Relaxed structures: amorphous Si64Mg36 oxynitride with 40% N

A learned potential made each cell by melting and quenching, and set its density. DFT then relaxed only the atoms.

A cell of the glass (Mg12N18O27Si21), relaxed in r2SCAN:
78
Lattice="9.7961 0 0 0 9.7961 0 0 0 9.7961" pbc="T T T"
O 2.334 6.018 0.046
N 8.287 6.834 0.347
O 5.91 8.433 0.428
Si 9.144 8.285 0.741
Mg 2.104 9.794 0.695
N 0.336 1.227 0.898
Si 6.781 3.396 0.86
Mg 6.197 6.407 0.963
N 7.521 2.002 1.096
O 5.149 3.172 1.147
Si 8.904 5.398 1.089
N 0.989 8.161 1.145
Si 4.71 1.587 1.191
Si 1.62 6.634 1.397
O 3.109 1.559 1.461
Si 8.641 1.062 1.771
N 8.078 9.181 1.801
N 7.402 4.728 1.907
Mg 1.487 2.568 1.968
Si 6.37 8.946 1.962
N 0.443 5.628 2.116
N 5.48 0.586 2.374
O 2.997 6.679 2.43
N 5.645 7.59 2.818
O 9.137 1.315 3.33
Si 4.002 7.655 3.355
O 2.37 3.54 3.503
O 3.433 9.174 3.499
Mg 3.595 5.048 3.599
Si 7.172 4.56 3.677
Si 4.666 0.413 3.849
Mg 9.76 6.674 3.867
O 5.519 4.74 3.995
O 1.644 1.146 4.252
O 0.205 8.591 4.31
Si 0.174 0.404 4.374
O 4.151 1.892 4.435
O 7.421 3.195 4.5
Si 2.557 2.402 4.646
N 7.951 5.847 4.567
Mg 5.973 6.704 4.85
N 3.891 6.855 4.873
O 5.643 9.501 4.946
O 1.303 6.107 5.3
Mg 5.619 3.137 5.458
O 9.401 0.656 5.87
Si 2.58 6.902 5.925
Mg 8.267 2.22 6.06
O 2.302 3.053 6.101
Si 8.126 5.642 6.274
O 6.436 1.644 6.445
Mg 9.782 8.564 6.356
Si 5.603 0.26 6.534
O 1.992 8.348 6.549
Mg 1.184 4.602 6.563
O 6.521 5.573 6.8
N 3.952 0.517 6.881
N 8.96 4.283 6.933
O 8.681 7.067 6.871
O 4.756 3.73 7.257
O 2.822 6.048 7.335
Mg 3.427 2.284 7.616
N 6.165 8.926 7.645
Si 2.759 9.414 7.624
Si 5.714 4.761 8.08
O 9.039 2.084 8.251
N 1.698 0.679 8.405
Mg 7.638 7.802 8.361
Si 8.584 3.666 8.504
Si 3.483 6.573 8.813
N 3.548 8.342 8.817
Si 5.127 9.13 8.947
Si 0.13 0.916 9.029
N 6.959 3.968 8.991
O 9.097 9.199 9.011
N 4.99 5.888 9.107
O 4.862 0.884 9.51
O 9.453 4.293 9.747

A cell of the glass (Mg12N18O27Si21), relaxed in r2SCAN:
78
Lattice="9.7961 0 0 0 9.7961 0 0 0 9.7961" pbc="T T T"
Si 6.06 2.289 0.045
Si 1.714 7.547 0.136
N 5.987 8.544 0.202
O 1.079 6.024 0.258
Si 1.381 4.46 0.48
N 7.512 6.212 0.531
N 0.656 8.793 0.542
Si 3.744 2.759 0.665
O 3.158 7.651 0.915
N 7.087 1.302 1.007
O 5.231 3.327 1.218
Si 6.601 9.463 1.426
N 9.725 1.169 1.846
O 2.993 2.03 1.869
O 8.34 3.63 1.953
O 8.068 8.609 1.997
Si 9.776 9.241 1.986
Si 7.662 6.819 2.104
Si 8.24 1.925 2.162
N 1.294 4.295 2.242
Mg 5.454 5.053 2.165
Mg 4.379 7.634 2.636
O 5.619 9.557 2.692
O 3.692 5.578 2.814
Mg 1.322 2.262 2.943
Si 9.446 4.468 2.92
Mg 4.029 0.761 3.028
N 9.059 6.144 2.951
N 6.314 6.61 3.071
Si 2.39 4.97 3.486
N 0.571 8.653 3.527
O 3.26 8.883 3.644
O 7.838 1.629 3.672
Si 0.12 7.088 4.137
O 9.657 3.603 4.234
O 1.545 6.114 4.405
Si 1.933 9.346 4.408
O 2.784 3.767 4.531
N 1.927 1.244 4.614
O 4.589 1.762 4.631
Mg 6.457 1.169 4.882
Mg 7.005 6.514 5.003
Si 3.161 2.293 5.207
Mg 9.048 2.094 5.337
N 9.083 7.151 5.586
O 7.491 9.44 5.809
O 5.272 7.129 5.946
O 1.964 8.614 5.902
O 7.233 2.507 6.11
O 6.281 4.9 6.516
Mg 1.744 6.41 6.544
Si 8.521 8.386 6.639
Mg 5.974 8.737 6.822
N 3.4 2.537 6.958
Si 5.171 5.973 7.041
O 0.101 2.148 7.121
O 3.69 5.275 7.057
Si 7.16 3.656 7.198
O 1.435 4.498 7.293
O 8.616 4.449 7.425
O 9.746 9.254 7.369
O 4.449 9.648 7.437
Si 1.551 8.987 7.463
Si 0.142 3.56 7.811
Si 2.948 3.988 7.762
N 7.496 7.725 7.768
Si 3.697 1.151 7.969
O 2.136 0.571 8.25
N 2.144 7.638 8.246
O 5.339 6.509 8.574
N 6.764 3.299 8.774
Mg 4.161 8.156 9.123
Si 6.808 7.283 9.203
N 4.489 1.639 9.406
Mg 0.435 1.044 9.505
N 0.237 3.455 9.507
N 2.905 3.926 9.524
Mg 8.194 4.44 9.742

A cell of the glass (Mg12N18O27Si21), relaxed in r2SCAN:
78
Lattice="9.7961 0 0 0 9.7961 0 0 0 9.7961" pbc="T T T"
Mg 6.062 2.521 0.148
O 4.52 6.525 0.124
Mg 6.915 8.266 0.236
Si 3.716 7.897 0.728
O 8.254 9.729 0.732
Si 5.693 5.471 0.762
O 8.11 2.858 1.193
N 1 0.325 1.34
O 5.077 8.706 1.263
Mg 8.489 4.877 1.399
Si 1.906 5.663 1.353
N 6.956 6.308 1.4
O 3.235 2.355 1.718
O 2.584 7.168 1.684
O 5.083 4.28 1.763
O 0.398 5.694 1.933
Si 9.206 9.606 2.041
N 6.055 1.48 2.185
Si 2.342 1.134 2.419
Si 3.796 3.658 2.539
O 2.666 4.781 2.454
Si 5.15 0.06 2.581
Si 7.574 2.128 2.59
O 8.919 8.228 2.784
N 3.485 0.048 3.027
Mg 6.379 7.025 3.249
N 8.738 0.982 3.303
Mg 0.143 6.858 3.409
O 7.924 3.394 3.625
O 6.042 8.913 3.576
N 1.56 2.114 3.717
N 3.932 3.628 4.308
Si 0.255 1.251 4.449
N 6.299 5.337 4.429
O 4.109 6.652 4.491
Mg 2.689 8.563 4.47
Si 7.69 4.538 4.729
O 9.055 5.52 4.751
O 0.971 9.625 4.809
Mg 7.35 9.698 4.758
Si 2.398 3.055 4.916
Si 4.723 5.068 4.945
O 1.215 7.069 5.061
O 1.567 4.392 5.359
Si 0.675 5.676 5.694
N 6.683 1.326 6.014
N 9.548 1.928 5.981
Si 4.523 7.176 6.041
O 6.064 7.692 5.996
O 8.363 8.685 6.219
O 7.703 3.948 6.281
O 2.398 2.2 6.357
O 3.541 8.409 6.383
Mg 0.467 8.819 6.497
Si 7.944 2.289 6.598
N 4.583 5.532 6.665
Si 1.008 1.861 7.203
Si 7.13 8.172 7.155
N 0.485 5.819 7.357
Mg 6.608 5.131 7.528
Si 6.334 1.058 7.695
Mg 4.073 9.627 7.993
N 0.902 0.444 8.11
N 7.626 6.865 8.118
N 6.263 9.204 8.172
N 7.626 2.091 8.27
O 0.694 3.092 8.274
O 4.959 1.611 8.422
Mg 3.871 5.124 8.536
Si 9.22 6.643 8.513
Si 0.831 4.667 8.636
O 5.774 4.493 9.214
O 0.26 7.909 9.172
O 9.224 5.193 9.389
N 2.921 8.804 9.396
Si 1.317 9.272 9.478
Mg 8.995 1.57 9.604
N 2.136 5.051 9.578

A cell of the glass (Mg12N18O27Si21), relaxed in r2SCAN:
78
Lattice="9.7961 0 0 0 9.7961 0 0 0 9.7961" pbc="T T T"
N 0.116 7.838 0.039
N 7.042 8.011 0.124
Si 6.437 2.627 0.238
Mg 1.412 2.665 0.162
Si 5.546 7.216 0.29
O 0.842 0.692 0.375
O 0.981 5.208 0.841
Mg 8.75 4.571 0.964
Si 8.46 7.928 1.028
O 6.911 3.939 1.076
Mg 6.469 9.75 1.157
Mg 9.04 1.047 1.316
Si 3.99 1.072 1.256
O 5.487 1.898 1.371
N 2.79 2.17 1.741
O 9.535 2.817 1.74
N 4.956 6.71 1.783
O 8.604 6.511 1.871
Mg 5.295 4.748 1.989
O 8.337 9.225 1.996
N 4.551 9.455 2.009
Mg 2.068 5.842 2.305
O 2.507 7.699 2.563
Si 4.124 7.945 2.667
O 3.509 4.491 3.056
Si 2.744 2.999 3.172
Si 9.439 3.109 3.32
O 8.493 4.475 3.31
Si 8.889 6.131 3.447
N 1.206 3.368 3.918
N 0.711 6.13 3.94
O 8.52 2.035 4.122
O 3.596 2.091 4.345
N 7.645 6.653 4.395
N 4.201 7.579 4.478
Mg 1.948 7.715 4.465
O 5.517 3.942 4.922
O 6.115 1.367 4.952
Si 0.968 4.777 5.01
Mg 4.102 5.424 4.978
Si 4.951 2.46 5.234
Mg 7.373 4.772 5.214
Si 7.704 1.234 5.297
N 8.262 9.456 5.328
Si 7.66 7.825 5.552
O 1.224 9.24 5.564
Mg 2.745 0.734 5.791
O 9.366 4.424 5.768
N 2.338 5.009 5.893
Si 4.881 8.195 5.9
Si 9.604 9.111 6.366
O 9.01 7.561 6.635
N 6.321 7.732 6.55
O 4.229 2.147 6.671
N 3.971 9.263 6.743
O 7.93 1.956 6.77
O 7.014 4.883 7.163
O 4.331 5.278 7.3
Si 2.684 4.865 7.532
Mg 8.866 4.226 7.564
N 9.554 0.13 7.862
Si 5.678 4.78 8.073
Mg 7.555 6.973 8.152
Si 8.603 1.523 8.261
Si 4 2.429 8.322
O 1.798 6.043 8.302
N 2.648 3.422 8.424
Si 3.715 9.215 8.414
O 2.136 8.839 8.489
O 9.524 2.81 8.653
N 5.453 3.244 8.764
O 8.959 5.607 8.927
Si 0.758 9.277 9.147
N 3.921 0.944 9.229
O 5.945 5.864 9.226
O 4.477 8.01 9.155
Si 0.621 6.223 9.401
N 7.534 1.392 9.608

A cell of the glass (Mg12N18O27Si21), relaxed in r2SCAN:
78
Lattice="9.7961 0 0 0 9.7961 0 0 0 9.7961" pbc="T T T"
O 1.566 2.43 0.12
Mg 3.148 8.381 0.39
O 4.367 1.401 0.612
Mg 1.486 5.927 0.627
N 5.062 4.425 0.689
Si 5.067 6.135 0.831
O 9.424 6.556 1.24
O 3.501 6.669 1.178
O 7.847 1.453 1.307
O 2.029 4.41 1.666
Si 1.398 2.93 1.776
O 2.92 9.319 1.991
Si 3.762 0.938 2.122
Si 5.506 4.34 2.336
N 5.853 6.063 2.409
N 9.68 3.104 2.523
N 2.407 1.874 2.612
Si 8.162 2.481 2.584
Si 9.452 7.059 2.84
O 9.414 8.713 2.782
N 6.738 3.337 2.934
Mg 7.522 9.469 2.884
Mg 1.201 0.186 2.98
Mg 3.001 5.506 3
N 5.07 0.951 3.165
O 4.28 4.048 3.371
N 0.975 6.385 3.726
O 8.152 6.545 3.733
Si 6.472 6.748 3.831
N 7.818 1.371 3.946
Si 6.115 2.048 3.944
O 6.289 8.367 3.877
Mg 3.411 2.509 4.344
Mg 0.108 4.25 4.297
O 3.352 6.54 4.776
O 1.889 3.693 4.929
O 0.468 0.894 4.964
Mg 5.021 9.603 5.043
Si 1.729 6.827 5.178
O 3.058 0.52 5.316
N 6.005 6.036 5.315
Si 8.753 1.606 5.384
N 5.425 2.075 5.466
N 8.813 3.234 5.845
O 1.389 8.345 5.811
Si 1.632 0.201 5.925
Si 4.461 5.904 5.929
Si 2.204 4.139 6.445
O 8.24 0.518 6.513
N 3.973 4.29 6.492
N 1.578 5.798 6.569
Mg 7.396 6.729 6.623
Si 5.187 3.049 6.788
N 6.081 8.565 6.867
N 3.968 6.917 7.321
Si 8.18 3.779 7.351
O 1.273 0.616 7.491
O 1.61 3.055 7.492
O 6.546 3.609 7.46
Si 7.354 9.41 7.534
O 8.327 5.382 7.758
Si 2.455 6.391 7.942
O 4.507 2.133 8.049
O 8.379 8.173 8.037
Si 5.142 7.878 8.112
Mg 0.378 8.839 8.352
Si 0.735 2.052 8.507
N 8.892 2.737 8.585
N 6.794 0.674 8.827
O 4.33 9.245 8.792
O 2.468 5.132 8.92
O 1.757 7.575 8.906
Si 5.077 0.935 9.021
O 9.607 0.594 9.405
Mg 7.959 6.547 9.443
N 5.89 7.085 9.435
Si 8.194 1.451 9.5
Mg 3.458 3.566 9.622

A cell of the glass (Mg12N18O27Si21), relaxed in r2SCAN:
78
Lattice="9.7961 0 0 0 9.7961 0 0 0 9.7961" pbc="T T T"
Si 7.37 8.583 0.142
Mg 8.313 5.956 0.238
O 8.391 1.912 0.395
N 1.892 3.901 0.482
N 3.861 5.929 0.459
O 8.822 7.815 0.457
N 4.107 8.803 0.515
Mg 0.685 8.726 0.571
O 5.731 1.834 0.924
O 3.035 1.307 0.981
Si 7.263 1.432 1.507
Si 2.42 2.703 1.506
O 7.52 4.754 1.634
N 7.056 9.556 1.575
Mg 5.786 5.914 1.741
O 1.7 7.441 1.742
Mg 2.225 5.593 1.828
Mg 4.795 0.186 2.044
O 1.185 2.248 2.519
O 3.396 3.379 2.602
N 0.32 9.442 2.747
N 7.51 2.251 2.985
Si 7.261 3.961 3.045
Si 1.623 8.351 3.036
Mg 8.158 8.812 3.097
O 5.604 4.179 3.246
O 6.514 7.072 3.247
Si 1.304 0.842 3.336
O 2.736 9.609 3.267
O 1.11 5.185 3.466
Si 4.478 3.098 3.841
N 4.984 1.411 3.869
O 8.976 7.175 4.04
Si 6.678 1.478 4.387
Mg 1.535 3.461 4.387
N 7.866 4.892 4.362
Si 7.448 6.551 4.428
O 1.638 7.525 4.42
Si 0.551 6.314 4.493
O 7.474 0.074 4.724
O 1.559 1.343 4.855
Mg 3.463 0.657 5.145
N 3.501 3.503 5.182
O 9.639 3.137 5.355
N 6.763 2.554 5.601
Si 8.758 4.41 5.734
O 3.548 6.221 5.745
O 7.167 7.13 5.927
N 0.22 5.604 6.02
Mg 9.779 1.421 6.116
Si 3.688 4.678 6.359
O 2.861 9.007 6.401
Mg 7.873 8.913 6.505
O 0.073 9.316 6.573
Si 6.514 3.418 6.924
Si 3.284 7.406 6.876
O 5.256 4.553 6.974
O 7.749 4.544 7.051
Si 1.403 8.93 7.403
Mg 6.226 6.337 7.451
Si 1.033 5.711 7.557
N 1.696 7.26 7.604
N 2.534 4.72 7.704
O 9.245 2.044 7.875
N 4.583 7.385 7.859
N 6.597 2.475 8.325
O 4.228 1.073 8.515
N 7.57 9.572 8.518
Si 7.949 1.415 8.624
O 9.782 5.258 8.746
N 1.684 9.736 8.859
Si 5.206 2.18 9.202
Mg 0.201 3.306 9.209
O 4.382 3.527 9.322
Si 3.201 4.62 9.339
Si 3.232 0.185 9.5
Si 4.627 7.375 9.546
N 6.397 7.108 9.786
